Relaxed surfaces of RbIn3WTa3O12 (R-3m)

Miller indices refer to the conventional cell with roughly a = 7.5 Å, c = 18.3 Å. A slab's termination, or an adsorbate's site, needn't be the most stable one. Unless it was free, the lattice is the bulk crystal's, which may come from another functional.

A (0001) slab (6 In, 24 O, 2 Rb, 6 Ta and 2 W atoms), relaxed in r2SCAN with the first 17 atoms held:
40
Lattice="7.497 0 0 -3.7485 6.4926 0 0 0 26.5718" pbc="T T F"
W 0 0 11.383
In 3.748 0 11.383
In -1.874 3.246 11.383
In 1.874 3.246 11.383
O 0 1.56 12.517
O -2.397 5.713 12.517
O 2.397 5.713 12.517
O -1.379 3.532 14.055
O 1.379 3.532 14.055
O 0 5.92 14.055
Ta 0 2.164 14.435
Rb 3.748 2.164 14.435
Ta -1.874 5.41 14.435
Ta 1.874 5.41 14.435
O 1.379 0.796 14.815
O 6.118 0.796 14.815
O 3.748 4.901 14.815
Rb 0 4.328 7.37
O 0 1.558 7.656
O -2.399 5.713 7.656
O 2.399 5.713 7.656
O 3.748 0.611 8.109
O 2.403 2.941 8.109
O 5.094 2.941 8.109
Ta 1.806 1.042 8.288
Ta 5.691 1.042 8.288
Ta 3.748 4.408 8.288
O 1.37 0.791 10.055
O 6.127 0.791 10.055
O 3.748 4.91 10.055
O 0 2.714 16.241
O -1.398 5.136 16.241
O 1.398 5.136 16.241
In 1.735 1.002 17.622
In 5.762 1.002 17.622
W 0 4.328 17.614
In 3.748 4.489 17.622
O -1.416 3.511 18.375
O 1.416 3.511 18.375
O 0 5.964 18.375

A (21-31) slab (15 In, 60 O, 5 Rb, 15 Ta and 5 W atoms), relaxed in r2SCAN with the first 35 atoms held:
100
Lattice="7.4835 0 0 3.7012 16.3253 0 0 0 28.0442" pbc="T T F"
O 5.656 0.6 11.921
O 1.879 3.196 12.533
O 4.196 9.326 12.563
O 6.982 9.362 12.6
O 7.924 14.708 12.814
O 10.71 14.757 12.798
In 3.728 5.155 12.995
Rb 7.47 5.155 12.995
In 5.579 13.318 12.995
Ta 9.321 13.318 12.995
O 3.234 11.927 13.176
O 7.931 11.878 13.193
O 0.474 0.948 13.391
O 3.261 0.984 13.428
O 5.577 7.113 13.458
O 9.284 9.71 14.07
Ta 1.864 2.147 14.212
In 5.606 2.147 14.212
Ta 3.715 10.31 14.212
W 7.456 10.31 14.212
O 5.629 10.91 14.353
O 3.254 3.346 15.032
O 7.951 3.31 14.995
O 9.336 13.506 14.966
O 4.196 8.693 15.247
O 6.982 8.742 15.23
In 1.851 7.302 15.428
Ta 5.592 7.302 15.428
In 3.701 15.465 15.428
Rb 7.443 15.465 15.428
O 4.202 5.862 15.626
O 6.989 5.911 15.609
O 7.931 11.257 15.823
O 1.849 1.098 15.89
O 3.234 11.294 15.86
In 9.204 7.924 6.947
O 5.409 9.988 7.371
Rb 3.437 0.852 7.866
In 3.878 15.25 7.96
O 7.118 7.628 8.146
O 9.615 13.93 8.06
O 3.835 7.673 8.254
Ta 5.499 8.617 8.447
In 6.909 1.835 8.627
O 1.739 6.119 8.591
O 1.497 2.581 8.685
O 5.568 5.603 9.143
W 3.416 6.106 9.441
Rb 4.583 12.036 9.369
O 7.319 12.556 9.399
Ta 7.329 6.037 9.491
Ta 8.607 13.837 9.597
O 7.78 15.471 10.022
O 3.265 4.381 10.082
O 5.722 9.419 10.142
O 10.788 15.43 10.166
O 7.963 4.477 10.352
Ta 1.815 2.939 10.503
In 8.134 10.564 10.492
O 3.323 1.688 10.729
O 0.418 1.601 10.813
O 4.429 7.094 10.822
In 5.283 3.105 10.92
O 7.119 7.098 10.976
O 9.518 12.993 11.016
O 5.55 15.742 11.689
W 11.124 16.29 11.749
Ta 3.658 0.013 11.815
In 2.159 7.701 11.825
Ta 5.577 8.225 11.877
O 5.569 3.733 16.484
In 5.391 12.497 16.505
Ta 7.391 4.223 16.643
W 3.657 4.354 16.742
O 1.896 4.898 16.694
Ta 9.333 12.279 16.748
O 7.906 13.62 17.347
O 5.51 7.645 17.375
O 3.275 2.724 17.647
O 7.927 2.701 17.729
O 3.243 13.329 17.858
O 7.043 16.254 17.908
Ta 1.779 1.409 17.968
O 9.017 11.159 18.192
O 4.122 5.206 18.268
O 7.217 5.298 18.328
In 7.018 10.299 18.373
O 4.154 16.212 18.425
Rb 3.178 8.935 18.602
Ta 7.424 14.711 18.737
Ta 6.528 6.961 18.794
O 7.829 8.273 18.944
O 5.675 14.096 19.095
W 3.661 14.613 19.205
O 9.206 14.934 19.413
O 2.259 1.548 19.738
In 4.233 2.438 19.879
O 5.43 6.945 20.255
In 3.76 5.532 20.508
O 3.811 14.328 20.877

A (10-17) slab (15 In, 60 O, 5 Rb, 15 Ta and 5 W atoms), relaxed in r2SCAN with the first 35 atoms held:
100
Lattice="7.497 0 0 -3.7485 16.3331 0 0 0 28.0334" pbc="T T F"
O 3.748 7.049 11.911
O 0 9.601 12.54
O -2.397 15.748 12.509
O 2.397 15.748 12.509
O 2.37 4.834 12.803
O 5.127 4.834 12.803
Rb 0 3.423 12.962
Ta 3.748 3.423 12.962
In -1.874 11.589 12.962
In 1.874 11.589 12.962
O 2.37 2.011 13.121
O 5.127 2.011 13.121
O -1.351 7.431 13.415
O 1.351 7.431 13.415
O 3.748 13.577 13.384
O 0 16.13 14.013
Ta 1.874 0.412 14.175
Ta 5.623 0.412 14.175
W 0 8.578 14.175
In 3.748 8.578 14.175
O 0 1.027 14.338
O -1.351 9.726 14.936
O 1.351 9.726 14.936
O 3.748 3.579 14.967
O -2.37 15.145 15.23
O 2.37 15.145 15.23
In 1.874 5.567 15.389
In 5.623 5.567 15.389
Rb 0 13.734 15.389
Ta 3.748 13.734 15.389
O -2.37 12.322 15.547
O 2.37 12.322 15.547
O 2.397 1.409 15.841
O 5.1 1.409 15.841
O 0 7.555 15.811
O 0.019 0.012 7.177
Rb 0.017 15.503 7.326
In -1.117 7.123 7.652
O 3.193 4.327 7.935
In 2.04 6.399 7.887
O -2.17 13.924 8.021
O 2.214 13.912 8.01
Ta 3.77 14.959 8.256
O -0.153 8.887 8.574
O 5.434 3.252 8.979
O 3.773 11.947 9.018
O 0.015 12.885 9.114
In 0.186 4.2 9.255
Ta 1.901 12.484 9.45
W 4.054 4.314 9.482
Ta -1.872 12.488 9.478
Rb 3.769 9.154 9.753
O 5.129 5.731 9.907
O 2.457 5.488 10.113
O 1.418 10.786 10.087
O 3.765 15.547 10.07
O -1.387 10.835 10.195
In 1.785 1.426 10.318
In 5.781 1.357 10.339
Ta 0.014 9.296 10.352
O 1.418 8.032 10.699
O -1.428 8.09 10.801
O 3.604 3.173 10.907
O 2.329 13.431 10.966
O -2.305 13.451 10.985
O -0.019 5.803 11.516
In -0.048 15.211 11.521
Ta 1.874 6.426 11.737
Ta 5.628 6.512 11.806
W 3.742 14.627 11.837
O 3.76 10.056 16.397
In 0.25 2.731 16.61
Ta -1.841 10.61 16.599
W 3.684 2.443 16.698
Ta 1.941 10.72 16.655
O -0.004 11.336 16.878
O 5.212 3.688 17.277
O 3.532 14.077 17.334
O -1.415 9.031 17.519
O 2.422 3.526 17.583
In 6.045 0.191 17.721
O 1.436 9.186 17.759
O -1.441 6.304 17.927
O 3.936 1.37 18.114
Ta 0.064 7.87 18.071
O 2.575 11.77 18.154
O 1.503 6.398 18.27
O -2.35 11.341 18.47
Ta 5.685 4.726 18.724
W 4.128 12.907 18.673
O -1.736 13.857 18.701
In -1.798 16.073 19.029
O -0.043 4.094 19.128
Ta 1.879 4.868 19.26
Rb 3.928 8.507 19.284
In -0.023 12.103 19.315
O 3.957 4.866 19.46
O -0.298 8.052 19.775
O 3.547 13.287 20.238
O 1.695 5.26 20.931

A (10-14) slab (9 In, 36 O, 3 Rb, 9 Ta and 3 W atoms), relaxed in r2SCAN with the first 28 atoms held:
60
Lattice="7.497 0 0 0 10.5928 0 0 0 29.429" pbc="T T F"
Rb 0 5.277 12.169
Ta 3.748 5.277 12.169
W 0 10.574 12.169
In 3.748 10.574 12.169
O 1.351 1.272 12.647
O 6.146 1.272 12.647
O 2.37 3.94 12.647
O 5.127 3.94 12.647
O 3.748 1.988 14.023
Ta 1.874 2.624 14.04
Ta 5.623 2.624 14.04
In 1.874 7.921 14.04
In 5.623 7.921 14.04
O 0 9.953 13.996
O 0 3.26 14.057
O 3.748 5.889 14.085
O 1.379 1.309 15.433
O 6.118 1.309 15.433
O 2.397 3.976 15.434
O 5.1 3.976 15.434
In 0 5.268 15.911
W 3.748 5.268 15.911
Ta 0 10.564 15.911
Rb 3.748 10.564 15.911
O 2.397 6.559 16.389
O 5.1 6.559 16.389
O 1.379 9.227 16.389
O 6.118 9.227 16.389
Rb 3.748 9.93 7.534
O 1.406 0.834 7.838
O 6.091 0.834 7.838
Ta 0 10.432 8.526
O 1.354 8.843 8.672
O 6.143 8.843 8.672
In 1.813 2.514 9.295
In 5.684 2.514 9.295
O 3.748 8.286 9.978
O 0 0.54 10.27
O 0 7.191 10.273
Ta 1.805 7.966 10.278
Ta 5.692 7.966 10.278
O 2.42 6.296 11.173
O 5.077 6.296 11.173
O 1.398 9.224 11.593
O 6.099 9.224 11.593
O 3.748 4.685 17.566
O 0 0.555 17.712
O 0 7.097 17.687
Ta 1.797 7.958 17.68
Ta 5.7 7.958 17.68
O 3.748 8.237 17.99
In 1.648 2.308 18.281
In 5.849 2.308 18.281
O 1.332 8.916 19.207
O 6.165 8.916 19.207
O 1.433 0.843 20.011
O 6.064 0.843 20.011
W 0 10.288 20.005
In 3.748 10.128 20.506
O 0 9.691 21.599
